Relaxed structures from a DFT study of As on N's site at the threading mixed (a+c) dislocation in GaN (P63mc)

They can include metastable forms and reference structures, such as a clean host or a free molecule. Learned potentials proposed many of the starting structures, and made any amorphous part.

The defect in the dipole's cell (AsGa336N335, charge +1, net moment 1 μB), relaxed in r2SCAN:
672
Lattice="19.2073 -19.3712 2.4399 18.9034 19.3712 -3.2153 0 0 10.3674" pbc="T T T"
N 21.712 9.217 -1.763
N 16.955 11.998 -1.791
N 23.342 11.996 -1.777
N 20.177 11.983 -1.718
N 15.516 14.857 -1.685
N 18.762 14.763 -1.596
N 21.94 14.76 -1.603
Ga 28.039 7.456 -1.524
Ga 13.692 10.122 -1.493
Ga 15.302 7.273 -1.351
Ga 26.451 10.166 -1.375
N 20.65 17.536 -1.387
N 17.483 17.579 -1.368
Ga 26.612 4.729 -1.156
Ga 24.91 7.43 -1.211
Ga 16.902 10.111 -1.223
Ga 23.303 10.16 -1.17
Ga 24.945 12.916 -1.174
Ga 15.355 12.951 -1.204
Ga 18.55 7.346 -1.123
Ga 21.756 7.39 -1.083
Ga 20.122 10.13 -1.12
Ga 18.592 12.894 -1.066
Ga 21.787 12.905 -1.059
Ga 23.498 4.659 -0.959
Ga 20.328 4.613 -0.921
Ga 17.233 15.708 -0.908
Ga 20.395 15.673 -0.889
Ga 28.582 2.114 -0.843
Ga 22.28 1.874 -0.665
Ga 25.421 1.952 -0.745
Ga 19.118 18.46 -0.659
Ga 35.344 0.98 -0.596
Ga 32.208 1.273 -0.615
Ga 19.128 1.824 -0.64
Ga 30.296 -0.467 -0.541
Ga 27.23 -0.692 -0.437
N 32.57 4.787 -0.392
N 7.083 4.637 -0.266
Ga 12.849 0.533 -0.123
Ga 34.172 3.792 -0.114
N 10.36 4.567 -0.094
Ga 9.885 0.837 0.043
N 8.863 7.386 -0.048
Ga 3.576 0.919 0.078
Ga 6.737 0.91 0.058
N 10.53 10.185 0.129
N 29.549 4.811 0.24
Ga 16.779 -3.799 0.301
Ga 5.447 3.693 0.279
Ga 8.657 3.658 0.347
N 12.125 7.305 0.251
N 13.733 4.39 0.427
N 27.976 7.477 0.416
Ga 7.208 6.461 0.465
N 13.755 10.123 0.479
Ga 11.932 3.563 0.574
N 15.339 7.259 0.621
N 26.405 10.187 0.569
N 12.199 -4.771 0.718
Ga 31.186 4.107 0.691
Ga 10.429 6.399 0.662
N 24.889 7.422 0.734
N 16.929 10.108 0.742
Ga 15.393 -6.586 0.82
As 31.022 -4.032 0.827
N 26.588 4.697 0.786
N 18.569 7.324 0.84
N 20.122 10.131 0.837
N 23.28 10.168 0.78
N 24.899 12.948 0.774
N 15.409 12.956 0.764
N 10.642 -7.435 0.876
Ga 31.257 -6.486 0.899
N 17.127 4.495 0.93
Ga 29.603 6.618 0.864
N 21.759 7.375 0.871
Ga 12.093 9.176 0.909
N 18.594 12.913 0.893
N 21.761 12.928 0.895
N 20.357 4.579 1.039
N 23.515 4.627 0.992
Ga 13.68 6.27 1.047
N 33.562 -1.563 1.086
N 28.647 2.022 1.109
Ga 28.018 9.28 1.05
N 17.224 15.729 1.05
N 20.364 15.707 1.066
N 7.552 -7.385 1.236
Ga 13.84 -4.061 1.175
N 25.48 1.887 1.215
Ga 15.302 9.134 1.24
Ga 13.767 11.96 1.191
Ga 12.274 -6.582 1.325
N 9.227 -4.665 1.268
N 32.252 1.36 1.324
N 16.005 1.636 1.346
N 19.161 1.778 1.319
N 22.321 1.836 1.292
Ga 26.5 6.54 1.296
Ga 24.882 9.252 1.339
N 19.074 18.499 1.294
N 30.321 -0.506 1.371
N 35.386 1.066 1.363
Ga 28.189 3.851 1.373
Ga 16.962 6.383 1.422
Ga 18.525 9.186 1.437
Ga 16.972 11.957 1.423
Ga 10.692 -9.236 1.489
N 6.168 -4.607 1.509
N 27.337 -0.816 1.508
Ga 23.37 6.483 1.51
Ga 21.725 9.222 1.468
Ga 20.18 11.968 1.509
Ga 23.352 11.99 1.457
N 29.268 -3.464 1.607
Ga 33.405 -3.375 1.573
N 11.203 -1.986 1.564
N 21.067 -0.964 1.627
N 24.22 -0.919 1.566
Ga 15.59 3.507 1.581
Ga 20.193 6.445 1.553
Ga 18.774 14.737 1.639
Ga 21.935 14.744 1.63
Ga 15.616 14.768 1.578
N 8.064 -1.849 1.695
N 14.761 -1.367 1.697
N 17.895 -1.058 1.704
Ga 18.805 3.647 1.737
Ga 21.991 3.7 1.748
Ga 25.128 3.745 1.651
Ga 9.166 -6.503 1.778
Ga 10.831 -3.823 1.847
N 4.907 -1.832 1.784
Ga 35.21 -0.792 1.822
N 12.831 0.566 1.806
N 34.143 3.88 1.82
Ga 20.632 17.515 1.844
N 23.012 -3.709 1.895
N 26.213 -3.668 1.893
Ga 32.127 -0.544 1.902
Ga 27.144 1.07 1.931
Ga 17.476 17.542 1.862
N 19.861 -3.75 1.992
N 3.604 0.943 2.033
N 6.763 0.939 2.012
N 9.9 0.881 1.994
Ga 23.956 0.958 1.996
Ga 30.379 1.545 2
N 23.074 -14.725 2.136
N 24.817 -6.461 2.126
Ga 7.774 -3.708 2.143
Ga 17.662 0.829 2.09
Ga 20.795 0.911 2.05
Ga 33.866 2.031 2.144
N 19.905 -14.72 2.203
N 23.27 -9.227 2.246
N 21.62 -6.489 2.16
N 16.763 -3.883 2.237
Ga 29.028 -1.602 2.192
Ga 14.652 0.574 2.246
N 5.474 3.719 2.237
N 21.632 -11.981 2.27
N 24.831 -11.97 2.255
N 20.092 -9.248 2.346
N 26.493 -9.201 2.311
N 28.084 -6.402 2.279
Ga 4.647 -3.691 2.278
Ga 22.697 -1.836 2.334
Ga 25.856 -1.777 2.285
N 8.689 3.697 2.31
N 16.786 -14.655 2.39
N 18.476 -11.968 2.429
N 18.47 -6.54 2.354
Ga 19.542 -1.884 2.413
Ga 12.881 -1.407 2.406
Ga 9.711 -1.005 2.393
N 7.232 6.484 2.424
Ga 16.386 -2.037 2.52
Ga 3.366 -0.921 2.521
Ga 6.531 -0.931 2.469
N 11.965 3.594 2.532
N 31.055 3.757 2.503
Ga 19.617 -18.449 2.562
N 16.936 -9.256 2.608
Ga 24.642 -4.585 2.605
Ga 27.914 -4.504 2.649
N 10.465 6.424 2.628
Ga 21.48 -15.682 2.742
N 15.336 -11.934 2.743
Ga 21.475 -4.624 2.654
Ga 11.566 1.694 2.724
Ga 8.39 1.814 2.74
Ga 5.222 1.85 2.732
Ga 23.233 -7.372 2.814
N 15.337 -6.559 2.758
Ga 18.378 -4.685 2.837
Ga 2.061 1.852 2.761
N 29.542 6.545 2.802
Ga 18.342 -15.671 2.853
Ga 20.064 -12.916 2.945
Ga 23.223 -12.908 2.858
Ga 21.695 -10.154 2.929
Ga 24.873 -10.127 2.904
Ga 20.084 -7.411 2.931
Ga 26.444 -7.327 2.861
N 31.436 -6.432 2.88
Ga 32.668 4.687 2.859
N 12.123 9.184 2.882
Ga 28.081 -10.129 3.049
N 13.786 -9.238 3
N 13.723 -3.776 2.993
Ga 7.102 4.609 2.956
N 13.737 6.288 3.025
N 27.969 9.247 2.991
Ga 18.55 -10.161 3.109
Ga 10.362 4.522 3.118
Ga 16.94 -12.881 3.176
N 12.203 -11.89 3.185
Ga 16.964 -7.439 3.221
Ga 29.707 -7.314 3.2
N 26.446 6.49 3.239
Ga 8.848 7.366 3.168
N 15.319 9.154 3.213
N 13.753 12.027 3.16
N 12.213 -6.526 3.264
Ga 15.312 -4.721 3.315
N 28.095 3.742 3.314
N 24.853 9.234 3.285
Ga 10.486 10.163 3.342
Ga 15.412 -10.14 3.437
N 10.635 -9.204 3.43
N 16.983 6.371 3.388
N 18.533 9.188 3.398
N 21.715 9.213 3.421
N 16.974 11.982 3.391
N 23.344 11.994 3.407
N 33.348 -3.502 3.466
N 15.538 3.515 3.524
Ga 29.689 4.755 3.486
N 20.182 6.423 3.509
N 23.337 6.449 3.46
Ga 12.081 7.28 3.46
N 20.182 11.98 3.466
N 15.544 14.817 3.532
Ga 13.831 -12.794 3.583
Ga 31.684 -4.546 3.612
N 25.067 3.684 3.596
N 18.759 14.762 3.6
N 21.939 14.76 3.584
Ga 13.838 -7.443 3.659
N 9.105 -6.462 3.721
N 18.766 3.617 3.695
N 21.944 3.655 3.702
Ga 13.762 4.405 3.66
Ga 28.038 7.455 3.66
Ga 13.692 10.126 3.706
N 10.735 -3.738 3.782
N 35.16 -0.792 3.772
N 32.127 -0.582 3.832
Ga 15.303 7.271 3.835
Ga 26.451 10.165 3.809
N 20.645 17.534 3.8
N 17.473 17.562 3.819
Ga 12.265 -10.102 3.857
N 27.09 0.983 3.885
N 30.302 1.346 3.928
Ga 12.349 -4.727 3.964
N 17.616 0.786 4.04
N 20.746 0.86 4.003
N 23.9 0.899 3.951
Ga 26.616 4.721 4.03
Ga 24.912 7.427 3.973
Ga 16.908 10.102 3.962
Ga 23.304 10.158 4.014
Ga 15.371 12.92 3.982
Ga 24.945 12.916 4.01
Ga 10.709 -7.414 4.121
N 7.707 -3.658 4.089
N 33.855 2.094 4.092
Ga 17.083 4.546 4.145
Ga 18.553 7.342 4.062
Ga 21.759 7.386 4.101
Ga 20.124 10.127 4.065
Ga 18.595 12.89 4.119
Ga 21.788 12.905 4.126
N 4.597 -3.65 4.229
N 25.82 -1.844 4.235
N 28.993 -1.787 4.152
N 14.615 0.546 4.178
Ga 23.505 4.65 4.225
N 22.653 -1.89 4.287
Ga 33.532 -1.696 4.338
N 12.825 -1.33 4.341
Ga 20.332 4.61 4.264
Ga 17.196 15.692 4.288
Ga 20.386 15.671 4.299
N 19.495 -1.94 4.366
N 9.651 -0.951 4.352
N 6.473 -0.883 4.425
Ga 25.45 1.92 4.439
Ga 28.599 2.09 4.351
N 19.645 -18.416 4.517
Ga 7.581 -7.385 4.478
Ga 9.259 -4.691 4.512
N 16.385 -2.117 4.469
N 3.315 -0.88 4.475
Ga 19.134 1.822 4.544
Ga 22.293 1.868 4.519
Ga 19.104 18.452 4.525
N 21.43 -4.665 4.605
N 24.628 -4.623 4.56
N 27.948 -4.544 4.646
Ga 30.33 -0.53 4.614
Ga 35.364 0.994 4.598
Ga 32.216 1.259 4.576
Ga 15.983 1.71 4.569
N 21.5 -15.658 4.695
Ga 6.167 -4.623 4.746
Ga 27.353 -0.808 4.723
N 11.503 1.782 4.682
N 2.011 1.891 4.714
N 5.178 1.891 4.686
N 8.351 1.864 4.696
N 18.351 -15.628 4.802
N 23.234 -12.891 4.812
N 23.215 -7.388 4.769
N 26.447 -7.347 4.824
N 18.304 -4.743 4.781
Ga 11.152 -2.075 4.799
Ga 24.204 -0.883 4.796
N 32.571 4.791 4.792
N 20.057 -12.897 4.893
N 21.682 -10.15 4.879
N 24.88 -10.124 4.861
N 20.04 -7.431 4.878
Ga 8.035 -1.884 4.922
Ga 14.733 -1.286 4.935
Ga 17.875 -0.996 4.927
Ga 21.045 -0.925 4.853
N 7.085 4.636 4.917
N 28.108 -10.123 5.014
Ga 4.884 -1.854 5.014
N 16.909 -12.856 5.117
N 18.515 -10.16 5.054
Ga 22.994 -3.675 5.118
Ga 26.2 -3.624 5.086
Ga 12.851 0.533 5.06
Ga 34.172 3.794 5.069
N 10.361 4.569 5.09
N 8.862 7.384 5.134
N 16.896 -7.471 5.163
N 29.726 -7.313 5.158
Ga 19.849 -3.71 5.224
Ga 9.887 0.837 5.226
Ga 6.741 0.91 5.242
Ga 18.121 -17.483 5.276
N 15.195 -4.813 5.252
Ga 29.535 -3.572 5.291
Ga 3.581 0.921 5.263
N 10.518 10.188 5.311
Ga 23.111 -14.751 5.366
Ga 19.962 -14.747 5.439
N 15.355 -10.159 5.378
Ga 21.617 -6.462 5.392
Ga 24.795 -6.433 5.353
N 29.545 4.814 5.423
N 12.122 7.314 5.434
N 13.758 -12.843 5.522
Ga 21.662 -11.988 5.503
Ga 24.838 -11.981 5.481
Ga 23.272 -9.216 5.475
Ga 26.47 -9.2 5.532
Ga 28.025 -6.403 5.484
N 31.447 -4.437 5.53
Ga 16.786 -3.8 5.484
Ga 5.449 3.693 5.463
Ga 8.659 3.658 5.531
Ga 16.862 -14.697 5.632
Ga 20.117 -9.237 5.583
N 13.763 -7.478 5.599
Ga 18.49 -6.51 5.594
N 13.734 4.396 5.612
Ga 7.207 6.46 5.648
N 27.974 7.48 5.599
Ga 18.527 -11.982 5.669
N 13.714 10.182 5.675
N 12.201 -10.133 5.797
Ga 16.982 -9.266 5.849
Ga 11.934 3.565 5.758
Ga 10.428 6.401 5.845
N 15.329 7.28 5.807
N 26.403 10.189 5.752
N 12.2 -4.772 5.901
Ga 31.185 4.117 5.873
N 24.887 7.424 5.918
N 16.916 10.124 5.926
N 15.36 12.965 5.946
Ga 15.398 -11.97 5.985
Ga 15.395 -6.586 6.003
Ga 31.302 -6.365 6
N 26.587 4.699 5.97
Ga 29.601 6.621 6.048
N 18.565 7.332 6.024
N 20.114 10.137 6.021
N 23.277 10.171 5.963
N 24.894 12.949 5.958
N 10.642 -7.435 6.06
N 17.124 4.503 6.114
N 21.756 7.379 6.054
Ga 12.08 9.187 6.095
N 18.569 12.916 6.077
N 21.75 12.93 6.079
Ga 13.842 -9.267 6.244
N 20.356 4.583 6.223
N 23.513 4.63 6.174
Ga 13.678 6.278 6.23
Ga 28.016 9.282 6.234
N 17.11 15.722 6.244
N 33.502 -1.685 6.287
N 28.649 2.022 6.299
Ga 13.675 12.064 6.342
N 20.324 15.704 6.253
Ga 12.27 -11.927 6.429
N 7.552 -7.386 6.42
Ga 13.842 -4.061 6.357
N 25.477 1.89 6.394
Ga 15.281 9.167 6.419
Ga 12.275 -6.582 6.509
N 9.227 -4.666 6.452
N 30.306 -0.532 6.535
N 32.253 1.323 6.515
N 16.004 1.639 6.529
N 19.16 1.781 6.502
N 22.32 1.838 6.475
Ga 26.498 6.542 6.479
Ga 24.879 9.254 6.523
N 19.045 18.492 6.478
Ga 33.166 -3.573 6.553
N 35.37 1.022 6.554
Ga 28.189 3.852 6.556
Ga 16.956 6.394 6.604
Ga 18.514 9.196 6.62
Ga 16.936 11.977 6.61
Ga 23.344 11.994 6.641
Ga 10.691 -9.236 6.673
N 6.168 -4.607 6.694
N 11.203 -1.986 6.748
N 27.325 -0.824 6.666
Ga 20.19 6.45 6.736
Ga 23.368 6.485 6.692
Ga 21.719 9.226 6.651
Ga 20.163 11.975 6.692
Ga 15.411 14.798 6.7
N 21.065 -0.962 6.809
N 24.216 -0.916 6.75
Ga 15.588 3.511 6.763
Ga 25.126 3.748 6.829
Ga 18.707 14.743 6.812
Ga 21.911 14.746 6.812
N 8.064 -1.85 6.879
N 14.761 -1.365 6.88
N 17.894 -1.055 6.887
Ga 18.802 3.651 6.919
Ga 21.989 3.702 6.931
Ga 9.166 -6.503 6.962
Ga 10.831 -3.823 7.031
N 26.178 -3.664 7.042
N 4.906 -1.832 6.969
Ga 35.163 -0.856 7
N 12.831 0.565 6.989
N 34.143 3.866 7.001
Ga 17.433 17.538 7.039
Ga 20.611 17.514 7.025
N 23.003 -3.708 7.073
Ga 32.107 -0.585 7.081
Ga 27.133 1.064 7.091
N 18.068 -17.445 7.229
N 19.858 -3.748 7.174
N 3.602 0.942 7.217
N 6.763 0.938 7.196
N 9.9 0.881 7.177
Ga 20.793 0.913 7.232
Ga 23.952 0.961 7.177
Ga 30.377 1.524 7.176
N 23.076 -14.725 7.32
N 21.616 -6.488 7.344
N 24.807 -6.463 7.312
Ga 7.773 -3.708 7.327
N 29.401 -3.531 7.273
Ga 17.66 0.831 7.273
Ga 33.862 2.014 7.322
N 19.909 -14.716 7.388
N 24.829 -11.974 7.438
N 23.267 -9.228 7.429
N 28.039 -6.435 7.446
N 16.762 -3.882 7.42
Ga 28.981 -1.587 7.363
Ga 14.652 0.575 7.429
N 5.472 3.717 7.42
N 21.633 -11.98 7.453
N 20.091 -9.247 7.53
N 26.481 -9.211 7.494
N 18.469 -6.539 7.537
Ga 4.645 -3.691 7.464
Ga 22.69 -1.836 7.513
Ga 25.843 -1.778 7.459
N 8.689 3.695 7.493
N 16.789 -14.652 7.574
N 18.476 -11.967 7.613
Ga 19.539 -1.883 7.595
Ga 12.881 -1.408 7.589
Ga 9.711 -1.006 7.577
N 7.229 6.479 7.607
Ga 19.628 -18.445 7.747
Ga 16.385 -2.036 7.703
Ga 3.362 -0.923 7.706
Ga 6.53 -0.932 7.654
N 11.966 3.593 7.716
N 31.06 3.759 7.68
N 16.935 -9.255 7.791
Ga 21.467 -4.624 7.836
Ga 24.617 -4.585 7.776
Ga 27.784 -4.543 7.787
N 10.463 6.421 7.811
Ga 21.483 -15.681 7.926
N 15.336 -11.932 7.927
N 15.336 -6.557 7.942
Ga 11.566 1.694 7.907
Ga 2.056 1.848 7.945
Ga 5.22 1.848 7.916
Ga 8.39 1.813 7.924
Ga 18.347 -15.665 8.039
Ga 23.222 -12.91 8.042
Ga 23.225 -7.375 7.998
N 31.288 -6.278 7.982
Ga 18.376 -4.685 8.02
Ga 32.672 4.683 8.041
N 29.544 6.548 7.985
Ga 20.064 -12.915 8.129
Ga 21.692 -10.154 8.112
Ga 24.866 -10.134 8.088
Ga 20.081 -7.411 8.115
Ga 26.42 -7.343 8.051
Ga 7.1 4.605 8.14
N 12.115 9.182 8.067
Ga 28.073 -10.132 8.229
N 13.785 -9.237 8.183
N 13.721 -3.774 8.175
N 13.736 6.288 8.208
N 27.969 9.249 8.174
Ga 18.549 -10.16 8.293
Ga 29.654 -7.305 8.344
Ga 31.09 -4.328 8.34
Ga 10.362 4.52 8.302
N 13.726 12.044 8.316
Ga 16.94 -12.879 8.36
N 12.202 -11.889 8.37
Ga 16.963 -7.438 8.404
N 12.212 -6.525 8.448
N 26.444 6.497 8.422
Ga 8.843 7.358 8.352
N 15.318 9.158 8.389
Ga 15.31 -4.719 8.499
N 32.984 -3.581 8.546
N 28.093 3.761 8.493
N 24.851 9.236 8.469
Ga 10.465 10.146 8.522
Ga 15.412 -10.138 8.621
N 10.634 -9.203 8.614
N 16.982 6.374 8.569
N 23.334 6.455 8.642
Ga 12.08 7.277 8.644
N 18.527 9.195 8.581
N 15.537 3.517 8.706
Ga 29.695 4.758 8.668
N 20.179 6.428 8.692
Ga 13.832 -12.79 8.767
Ga 13.837 -7.442 8.843
N 25.057 3.703 8.775
Ga 13.76 4.405 8.843
N 9.103 -6.461 8.905
N 35.098 -0.826 8.947
N 18.763 3.62 8.877
N 21.939 3.66 8.884
Ga 12.264 -10.1 9.041
N 10.733 -3.738 8.966
N 32.071 -0.574 9.018
Ga 12.348 -4.725 9.148
N 23.885 0.91 9.134
N 27.045 1.041 9.05
N 30.29 1.381 9.11
N 17.611 0.788 9.223
N 20.737 0.863 9.185
Ga 10.708 -7.413 9.305
N 7.701 -3.658 9.273
N 28.84 -1.535 9.286
N 33.849 2.092 9.27
Ga 17.081 4.548 9.327
N 4.582 -3.651 9.414
N 25.775 -1.83 9.42
N 14.612 0.547 9.362
N 19.483 -1.94 9.549
N 22.627 -1.89 9.468
Ga 33.44 -1.731 9.489
N 12.823 -1.33 9.525
N 9.648 -0.951 9.536
N 6.467 -0.884 9.609
N 19.642 -18.423 9.702
Ga 7.577 -7.383 9.662
Ga 9.256 -4.69 9.696
N 24.549 -4.631 9.737
N 27.681 -4.591 9.731
N 16.379 -2.117 9.652
N 3.302 -0.882 9.659
N 21.401 -4.671 9.787
Ga 15.98 1.712 9.752
N 21.497 -15.661 9.879
Ga 6.158 -4.622 9.93
N 11.501 1.781 9.865
N 2.004 1.888 9.898
N 5.173 1.89 9.87
N 8.348 1.864 9.88
N 18.346 -15.642 9.988
N 23.231 -12.894 9.996
N 24.874 -10.129 10.046
N 23.203 -7.396 9.953
N 26.432 -7.355 10.017
N 18.293 -4.745 9.965
Ga 11.149 -2.074 9.982
Ga 21.029 -0.921 10.038
Ga 24.165 -0.872 9.979
N 20.054 -12.902 10.078
N 21.677 -10.155 10.063
N 20.034 -7.434 10.062
Ga 28.956 -3.254 10.061
Ga 8.031 -1.884 10.106
Ga 14.73 -1.286 10.119
Ga 17.868 -0.995 10.111
N 18.513 -10.163 10.238
N 28.095 -10.137 10.194
Ga 4.875 -1.854 10.197
N 16.908 -12.862 10.301
N 16.893 -7.473 10.347
N 29.691 -7.342 10.324
Ga 22.948 -3.673 10.307
Ga 26.067 -3.623 10.299
N 15.191 -4.813 10.436
Ga 19.833 -3.71 10.409
Ga 18.108 -17.502 10.458
Ga 23.109 -14.753 10.55
Ga 24.778 -6.439 10.536
Ga 19.957 -14.754 10.623
N 15.354 -10.161 10.562
Ga 21.608 -6.465 10.576
N 13.76 -12.845 10.706
Ga 21.659 -11.993 10.687
Ga 24.835 -11.984 10.665
Ga 23.267 -9.221 10.66
Ga 26.463 -9.205 10.717
Ga 28.002 -6.39 10.676
Ga 16.86 -14.705 10.814
Ga 20.114 -9.241 10.767
N 13.762 -7.479 10.783
Ga 18.486 -6.512 10.778
Ga 18.525 -11.986 10.852
N 12.202 -10.133 10.98
Ga 16.98 -9.267 11.033
Ga 15.399 -11.972 11.169
Ga 13.842 -9.267 11.427
Ga 12.272 -11.927 11.612
N 18.053 -17.457 12.409
